Relaxed surfaces of In2WN4 (R-3)

Miller indices refer to the conventional cell with roughly a = 15.4 Å, c = 10.3 Å. A slab's termination, or an adsorbate's site, needn't be the most stable one. Unless it was free, the lattice is the bulk crystal's, which may come from another functional.

A (11-20) slab (24 In, 48 N and 12 W atoms), relaxed in r2SCAN:
84
Lattice="9.5185 0 0 3.6986 9.5884 0 0 0 30.2971" pbc="T T F"
N 2.934 0.116 7.671
N 4.18 2.793 7.86
N 7.21 4.371 8.074
W 3.571 1.415 8.815
In 5.151 4.324 8.838
In 6.213 8.219 8.973
N 8.336 1.678 9.298
In 6.868 0.282 9.541
W 7.869 3.564 9.521
N 10.933 7.773 9.795
N 3.53 5.438 9.895
N 4.885 0.539 9.953
N 4.33 8.412 9.962
N 2.247 1.982 10.063
In 9.266 6.547 10.085
N 9.424 4.485 10.257
N 7.206 7.016 10.318
In 0.468 0.945 10.421
In 2.016 3.999 10.542
W 3.088 7.166 10.469
N 6.333 3.575 10.553
In 4.713 0.94 12.009
W 7.228 7.285 12.195
N 2.882 7.176 12.327
N 9.648 0.966 12.528
In 5.998 4.092 12.513
N 8.996 6.712 12.568
N 1.809 4.038 12.674
N 6.971 9.047 12.678
N 6.672 0.409 12.771
N 4.415 2.78 12.979
N 5.995 6.162 12.968
N 7.827 3.27 13.2
In 9.398 4.661 13.176
In 10.629 7.944 13.227
W 8.095 1.465 13.413
In 1.673 0.357 13.827
W 2.995 3.433 13.961
In 4.135 6.668 13.967
N 2.256 2.045 15.001
N 3.61 4.865 14.953
N 4.754 8.372 15.081
N 8.463 1.216 15.216
N 9.607 4.723 15.344
N 10.962 7.543 15.296
In 9.082 2.921 16.33
W 10.222 6.155 16.337
In 11.544 9.232 16.47
W 5.122 8.123 16.884
In 2.588 1.644 17.07
In 3.819 4.927 17.121
N 5.39 6.318 17.097
N 7.222 3.426 17.329
N 8.802 6.808 17.318
N 6.545 9.18 17.526
N 6.246 0.542 17.619
N 11.408 5.55 17.623
N 4.221 2.876 17.73
In 7.219 5.496 17.784
N 3.569 8.623 17.769
N 10.335 2.412 17.97
W 5.989 2.303 18.102
In 8.505 8.648 18.288
N 6.884 6.014 19.744
W 10.13 2.423 19.828
In 11.201 5.589 19.755
In 12.75 8.644 19.876
N 6.011 2.572 19.98
N 3.793 5.103 20.04
In 3.951 3.042 20.212
N 10.97 7.606 20.235
N 8.887 1.176 20.335
N 8.333 9.05 20.344
N 9.687 4.15 20.402
N 2.284 1.815 20.502
W 5.348 6.025 20.776
In 6.349 9.306 20.756
N 4.881 7.911 20.999
In 7.004 1.37 21.324
In 8.066 5.264 21.459
W 9.646 8.173 21.482
N 6.007 5.217 22.223
N 9.037 6.796 22.437
N 10.283 9.473 22.626

A (10-10) slab (36 In, 72 N and 18 W atoms), relaxed in r2SCAN with the first 54 atoms held:
126
Lattice="10.277 0 0 0 15.3819 0 0 0 27.9759" pbc="T T F"
In 2.538 4.543 11.449
In 5.992 4.575 11.521
W 9.419 4.594 11.542
N 2.56 2.44 11.639
N 7.717 12.868 11.597
N 9.411 2.737 11.725
N 4.291 12.645 11.81
N 5.986 2.514 11.939
N 0.866 12.942 11.896
W 4.284 10.788 11.994
In 7.71 10.807 12.015
In 0.887 10.839 12.087
N 5.838 10.23 12.829
N 2.754 10.245 12.92
N 9.423 10.232 13.134
N 9.423 5.238 13.285
In 7.739 14.084 13.322
N 5.998 15.294 13.325
N 2.754 5.415 13.404
N 5.838 5.502 13.437
W 0.858 14.029 13.413
In 4.285 14.038 13.386
N 9.605 15.103 13.419
N 2.413 15.031 13.478
W 5.993 1.744 13.639
In 2.567 1.772 13.633
In 9.39 1.85 13.641
In 0.887 5.841 14.335
W 4.284 5.947 14.336
In 7.71 5.919 14.343
N 4.439 2.188 14.539
N 7.864 8.042 14.497
N 7.523 2.276 14.572
N 0.672 7.97 14.556
In 5.992 9.035 14.59
W 9.419 9.043 14.563
N 0.854 2.453 14.691
N 4.279 7.779 14.651
In 2.538 8.989 14.654
N 0.854 12.841 14.842
N 4.439 12.842 15.147
N 7.523 12.827 15.055
In 9.39 12.234 15.889
N 4.291 5.177 16.037
In 2.567 12.266 15.961
W 5.993 12.285 15.982
N 9.411 10.131 16.08
N 5.986 10.428 16.166
N 0.866 4.954 16.251
N 7.717 5.251 16.337
W 0.858 3.097 16.434
N 2.56 10.205 16.379
In 4.285 3.116 16.455
In 7.739 3.148 16.527
N 7.741 4.825 7.443
N 4.007 5.453 7.445
W 7.725 3.109 7.721
N 9.424 7.899 8.335
In 4.334 3.626 8.441
In 0.949 6.725 8.448
N 9.337 2.641 8.493
In 0.788 3.939 8.452
N 6.162 2.602 8.629
N 9.2 11.3 8.567
N 2.51 2.596 8.747
In 7.869 6.425 8.79
N 5.904 7.29 8.804
N 2.764 7.818 8.808
W 4.181 6.524 8.853
N 9.172 12.542 8.939
N 2.46 12.235 8.964
N 6.139 13.08 9.147
In 2.483 10.076 9.181
W 9.374 9.58 9.276
In 4.138 13.276 9.728
In 5.978 9.092 9.769
In 0.904 13.374 9.776
W 7.687 13.522 9.848
N 7.772 0.021 10.025
N 1.039 0.209 9.998
N 4.051 0.195 10.047
W 2.548 1.299 10.12
In 9.472 1.271 10.17
N 4.324 10.154 10.238
In 5.97 1.139 10.252
N 4.25 5.168 10.302
N 0.627 9.744 10.267
N 7.901 9.461 10.403
N 0.667 5.06 10.552
N 7.892 5.234 10.66
N 2.385 2.457 17.316
N 9.61 2.631 17.424
N 2.376 13.612 17.573
N 6.027 2.523 17.674
In 4.307 6.552 17.723
N 5.953 12.919 17.738
N 9.65 13.328 17.709
In 0.805 6.42 17.806
W 7.729 6.392 17.856
N 6.226 7.496 17.929
N 9.238 7.482 17.978
N 2.505 7.67 17.951
W 2.59 9.55 18.128
In 9.373 9.699 18.199
In 6.139 9.797 18.248
In 4.299 13.981 18.207
W 0.903 13.493 18.7
N 4.138 9.993 18.829
In 7.794 12.996 18.794
N 1.106 10.531 19.037
N 7.817 10.837 19.012
W 6.096 1.167 19.123
N 4.373 0.401 19.171
In 2.408 1.266 19.186
N 7.767 5.095 19.229
N 7.513 15.255 19.168
N 4.115 5.089 19.347
N 1.077 11.773 19.409
In 9.328 0.966 19.528
In 9.489 3.752 19.524
In 5.943 4.065 19.535
N 0.94 5.05 19.483
N 0.854 15.174 19.641
W 2.552 4.582 20.255
N 6.27 2.238 20.531
N 2.536 2.866 20.533

A (21-31) slab (36 In, 72 N and 18 W atoms), relaxed in r2SCAN:
126
Lattice="9.5185 0 0 -0.7887 16.3098 0 0 0 28.0023" pbc="T T F"
N 2.45 0.42 7.534
N 0.914 7.675 7.585
N 8.381 5.507 8.028
In -0.106 9.594 7.98
N 8.051 11.173 7.984
N 4.526 16.251 7.976
In 2.856 7.348 8.143
In 1.637 2.092 8.235
N 4.372 5.995 8.237
In 6.166 15.143 8.381
N 1.627 10.879 8.535
N 7.975 16.086 8.601
W 2.896 16.085 8.73
In 7.64 3.837 8.825
In 1.06 12.896 8.813
W -0.228 6.789 8.917
N 2.604 3.749 9.021
N 5.918 13.224 9.15
N 2.568 14.241 9.149
W 4.216 4.644 9.402
N 8.255 8.219 9.383
W 7.42 12.071 9.426
N 9.317 2.565 9.466
N 5.734 3.472 9.481
N 3.011 8.571 9.861
N -0.626 13.133 9.951
W 8.826 0.74 10.1
W 2.309 10.256 10.153
N 3.72 0.815 10.331
In 4.109 13.348 10.313
In 1.152 4.057 10.548
N 0.542 6.056 10.503
In 5.498 1.807 10.821
N 7.029 10.925 10.825
N 3.611 11.357 10.88
N 7.184 0.53 10.977
N 3.969 5.385 11.11
In 8.424 9.385 11.136
N -0.177 16.308 11.192
N 0.875 10.202 11.36
In 3.594 7.426 11.523
In -0.241 14.257 11.677
In 2.354 0.977 11.916
In 5.266 10.577 11.958
N 4.19 14.397 12.183
N 1.726 2.987 12.262
N 5.241 8.491 12.327
In 6.015 15.41 12.53
In 0.325 6.663 12.583
N 8.175 7.939 12.655
N 1.435 13.429 12.714
N 5.375 2.534 12.888
In 4.654 4.535 12.938
N 7.535 13.962 12.863
N 2.129 7.645 13.01
In 1.072 11.377 13.12
W 6.504 7.695 13.41
W 2.804 14.451 13.449
N 2.186 16.187 13.62
N 6.145 5.879 13.71
N 5.683 11.684 13.697
W 1.455 3.738 13.943
N 0.045 4.969 13.871
N 8.685 11.341 14.131
W 7.274 12.572 14.06
N 3.047 4.626 14.305
N 2.584 10.43 14.293
N 6.544 0.123 14.382
W 5.926 1.859 14.553
W 2.226 8.614 14.592
In 7.658 4.933 14.882
N 6.6 8.665 14.993
N 1.195 2.348 15.139
In 4.076 11.774 15.064
N 3.355 13.776 15.114
N 7.295 2.88 15.288
N 0.555 8.371 15.347
In 8.405 9.647 15.42
In 2.715 0.9 15.473
N 3.489 7.819 15.676
N 7.004 13.323 15.74
N 4.54 1.913 15.819
In 3.463 5.733 16.044
In 6.376 15.333 16.087
In 8.971 2.052 16.326
In 5.136 8.884 16.479
N 7.855 6.107 16.643
N 8.907 0.002 16.81
In 0.306 6.925 16.867
N 4.761 10.925 16.893
N 1.546 15.78 17.026
N 5.119 4.952 17.122
N 1.701 5.385 17.177
In 3.232 14.503 17.182
N 8.188 10.254 17.499
In 7.578 12.252 17.454
In 4.621 2.961 17.69
N 5.01 15.495 17.672
W 6.421 6.053 17.849
W -0.096 15.57 17.903
N 9.356 3.177 18.052
N 5.718 7.739 18.141
N 2.996 12.838 18.521
N -0.587 13.745 18.536
W 1.31 4.239 18.576
N 0.475 8.09 18.619
W 4.514 11.666 18.6
N 6.162 2.068 18.853
N 2.812 3.085 18.853
N 6.126 12.561 18.981
W 8.958 9.521 19.085
In 7.67 3.414 19.19
In 1.09 12.473 19.177
W 5.833 0.224 19.273
N 0.755 0.224 19.401
N 7.103 5.431 19.468
In 2.564 1.166 19.622
N 4.358 10.314 19.766
In 7.092 14.218 19.768
In 5.874 8.962 19.86
N 4.204 0.058 20.026
N 0.679 5.137 20.019
In 8.836 6.716 20.022
N 0.349 10.803 19.974
N 7.816 8.635 20.418
N 6.28 15.89 20.468

A (3-1-21) slab (36 In, 72 N and 18 W atoms), relaxed in r2SCAN with the first 56 atoms held:
126
Lattice="9.5185 0 0 0.7887 16.3098 0 0 0 29.1733" pbc="T T F"
N 6.457 9.529 11.872
N 9.467 10.071 11.891
In 0.586 1.635 11.998
N 0.787 15.907 12.034
N 3.309 4.34 12.072
In 6.857 3.005 12.156
In 4.759 5.892 12.228
In 1.85 9.216 12.424
In 9.27 12.102 12.496
N 3.3 10.767 12.58
N 6.61 15.51 12.618
In 6.022 13.472 12.654
N 6.66 5.037 12.76
N 9.67 5.579 12.78
In 1.77 4.476 13.569
N 7.49 12.31 13.612
N 1.357 12.917 13.615
W 8.081 5.749 13.744
N 4.409 7.37 13.707
In 6.069 8.695 13.764
N 6.986 1.753 13.901
N 1.146 2.472 13.87
W 2.986 12.064 13.889
N 4.324 13.341 13.94
In 0.987 14.984 13.947
N 7.801 7.523 14.189
W 7.23 16.296 14.174
N 1.664 8.267 14.301
N 8.643 15.296 14.872
W 3.077 7.267 14.999
N 2.506 16.04 14.985
In 9.32 8.58 15.226
N 5.983 10.222 15.234
N 8.373 4.782 15.304
N 2.532 5.5 15.272
W 7.322 11.499 15.285
W 1.437 1.504 15.429
In 4.238 14.868 15.41
N 5.899 16.193 15.466
In 7.749 2.778 15.605
N 8.95 10.646 15.558
N 2.817 11.253 15.561
N 9.367 1.675 16.394
N 2.858 2.216 16.413
In 4.285 10.091 16.519
N 3.697 8.053 16.556
N 7.008 12.796 16.593
In 1.037 11.461 16.678
In 8.457 14.347 16.749
In 4.76 1.362 16.946
In 2.661 4.248 17.017
N 6.21 2.913 17.102
N 9.52 7.656 17.139
In 8.932 5.618 17.176
N 0.84 13.493 17.282
N 3.851 14.034 17.301
N 2.977 7.174 8.014
N 9.452 2.498 8.09
N 5.161 13.093 8.276
In 8.316 0.816 8.51
In 2.625 5.237 8.479
N 6.292 0.83 8.719
In 5.83 2.902 8.789
N 7.268 4.457 8.944
N 3.829 3.615 8.984
N 0.998 15.723 9.06
W 8.966 3.67 9.363
N 4.068 9.553 9.383
In 7.098 12.523 9.379
In 2.17 0.119 9.519
N 0.803 4.924 9.527
N 7.666 10.567 9.489
In 6.843 6.397 9.648
W 3.539 7.855 9.63
W 4.315 13.6 9.762
N 4.701 15.425 10.003
N 2.396 13.634 10.197
N 4.928 6.665 10.281
N 8.341 7.659 10.255
W 0.832 14.596 10.55
N 8.828 13.517 10.623
In 5.643 0.12 10.654
N 2.266 1.78 10.751
W 3.584 3.05 10.78
W 8.021 9.459 10.845
In 0.511 6.54 10.898
N 5.425 12.58 10.914
N 8.593 2.677 10.958
N 2.227 7.724 10.996
N 5.222 2.232 11.088
In 4.785 10.491 11.052
N 4.296 5.022 18.085
In 5.522 13.072 18.121
N 0.926 4.576 18.216
N 8.08 15.839 18.177
In 9.007 0.713 18.275
N 4.882 10.983 18.259
W 2.286 14.104 18.328
W 5.934 4.204 18.393
N 7.252 5.474 18.422
In 3.875 7.133 18.519
W 9.475 8.967 18.624
N 1.479 10.046 18.55
N 4.591 0.589 18.892
N 1.966 15.904 18.919
N 7.911 9.93 18.977
N 5.607 8.138 19.17
W 5.992 9.963 19.411
In 2.675 0.856 19.525
W 6.768 15.708 19.543
N 8.716 2.33 19.647
In 7.348 7.134 19.654
N 2.641 12.996 19.684
W 0.553 3.584 19.81
In 3.209 11.04 19.794
N 6.239 14.011 19.79
N 9.309 7.84 20.114
N 2.25 2.796 20.229
N 5.69 3.638 20.189
In 3.688 4.352 20.384
N 3.226 6.423 20.455
In 6.893 2.016 20.695
In 1.203 6.437 20.663
N 5.147 10.47 20.897
N 9.585 4.755 21.084
N 6.542 0.079 21.16

A (4-3-11) slab (36 In, 72 N and 18 W atoms), relaxed in r2SCAN with the first 50 atoms held:
126
Lattice="11.2164 0 0 4.2696 17.9997 0 0 0 25.4655" pbc="T T F"
In 10.207 15.294 10.69
N 5.867 14.074 10.847
N 10.727 1.51 10.947
N 8.793 7.07 11.033
N 12.301 7.643 10.956
N 10.368 13.204 11.041
N 4.011 0.64 11.142
In 15.157 17.42 11.299
N 7.418 1.057 11.455
In 5.541 2.061 11.451
In 11.236 9.405 11.462
In 6.453 10.151 11.634
W 11.861 2.803 11.65
N 8.028 11.542 11.715
N 4.569 11.084 11.946
In 12.26 12.795 11.907
N 10.922 4.354 12.105
N 12.74 10.745 12.219
N 5.728 16.775 12.241
N 3.396 5.274 12.367
N 10.542 16.4 12.446
W 6.017 14.964 12.481
N 13.546 16.868 12.585
In 2.18 6.988 12.656
W 11.884 17.674 12.696
In 2.759 0.369 12.81
W 8.541 7.683 12.769
N 6.879 8.488 12.88
N 9.883 8.956 13.019
W 3.192 10.393 12.985
N 1.543 2.083 13.099
N 3.48 8.581 13.225
N 7.685 14.612 13.247
N 5.234 3.003 13.361
N 4.639 14.272 13.519
In 8.165 12.561 13.559
W 4.294 4.553 13.815
N 12.397 13.814 13.75
In 13.972 15.206 13.832
In 10.614 5.296 14.015
N 8.737 6.299 14.011
In 9.189 15.951 14.004
In 5.268 7.937 14.167
N 12.145 6.717 14.324
N 7.363 0.286 14.433
N 10.057 12.153 14.424
N 5.429 5.847 14.518
N 8.124 17.713 14.51
N 3.341 11.283 14.619
In 10.218 10.063 14.776
N 5.82 9.215 7.202
N 14.248 14.534 7.764
N 7.119 2.749 7.933
In 4.865 7.637 8.131
N 12.279 8.57 8.144
In 10.277 8.993 8.201
In 4.97 15.658 8.204
N 7.764 1.805 8.325
In 11.228 17.59 8.29
N 5.052 0.302 8.44
W 6.383 10.518 8.417
N 6.589 6.153 8.56
N 6.38 17.759 8.677
N 8.001 12.097 8.822
N 11.408 5.82 8.878
N 5.052 11.524 8.936
N 3.298 6.511 8.959
In 1.895 1.684 9.114
W 6.806 4.42 9.128
In 7.991 7.745 9.128
In 7.115 14.075 9.104
W 12.646 7.134 9.167
N 11.71 15.825 9.178
W 13.514 15.096 9.263
N 14.735 16.528 9.524
W 8.107 17.567 9.532
N 8.38 15.751 9.736
N 6.68 9.294 9.779
N 10.156 10.349 9.932
N 8.354 4.192 10.043
N 5.367 3.744 10.085
In 3.5 4.814 10.236
In 8.826 2.121 10.34
N 1.88 3.327 10.273
W 9.185 11.872 10.31
In 10.118 5.505 10.444
In 4.262 12.664 10.532
N 13.675 13.737 10.603
N 6.75 11.62 14.862
In 4.947 12.692 14.934
In 6.037 1.851 15.022
In 7.329 5.236 15.125
In 1.439 2.543 15.23
N 3.059 4.029 15.193
W 11.24 13.484 15.155
N 7.801 3.165 15.423
N 10.789 3.612 15.381
N 10.269 15.008 15.533
N 12.045 9.605 15.729
N 13.745 16.063 15.687
W 12.318 7.789 15.934
N 5.69 8.828 15.942
W 6.911 10.261 16.202
W 3.51 0.223 16.298
W 9.349 2.937 16.338
N 8.715 9.532 16.287
In 12.434 17.611 16.338
In 3.044 5.673 16.351
In 13.31 11.282 16.362
N 1.641 0.846 16.507
N 4.157 13.833 16.529
N 4.747 1.536 16.588
N 12.424 13.259 16.643
N 2.829 7.598 16.789
N 9.566 1.204 16.905
N 11.104 7.055 17.025
W 14.042 14.839 17.049
N 8.391 5.551 17.141
In 9.197 7.767 17.176
In 4.238 9.699 17.261
In 10.148 16.363 17.265
N 8.146 16.786 17.322
In 4.344 17.72 17.335
N 9.036 4.608 17.532
N 6.177 10.823 17.701
N 14.605 16.142 18.263
